Relaxed structures: BaReO3

The amount of Nb in BaReO3 was varied, by putting it in place of one Re atom in cells of 40 and 20 atoms. In each cell the atoms and the lattice relaxed.

BaReO3 (Pm-3m), relaxed in PBE (VASP):
{"group": "Pm-3m", "cell": {"a": 4.053}, "sites": [["Ba", "1a", 0, 0, 0], ["O", "3c", 0, 0.5, 0.5], ["Re", "1b", 0.5, 0.5, 0.5]]}

Nb substituting for Re in BaReO3 (Pm-3m), 12.5% Nb, relaxed in PBE (VASP):
{"group": "Pm-3m", "cell": {"a": 8.122}, "sites": [["Ba", "8g", 0.2516, 0.2516, 0.2516], ["Nb", "1a", 0, 0, 0], ["O", "6e", 0, 0, 0.2484], ["O", "6f", 0.2505, 0.5, 0.5], ["O", "12h", 0, 0.2498, 0.5], ["Re", "1b", 0.5, 0.5, 0.5], ["Re", "3c", 0, 0.5, 0.5], ["Re", "3d", 0, 0, 0.5]]}

Nb substituting for Re in BaReO3 (Pm-3m), 25% Nb, relaxed in PBE (VASP):
{"group": "Im-3m", "cell": {"a": 8.135}, "sites": [["Ba", "8c", 0.25, 0.25, 0.25], ["Nb", "2a", 0, 0, 0], ["O", "12d", 0, 0.25, 0.5], ["O", "12e", 0, 0, 0.248], ["Re", "6b", 0, 0, 0.5]]}
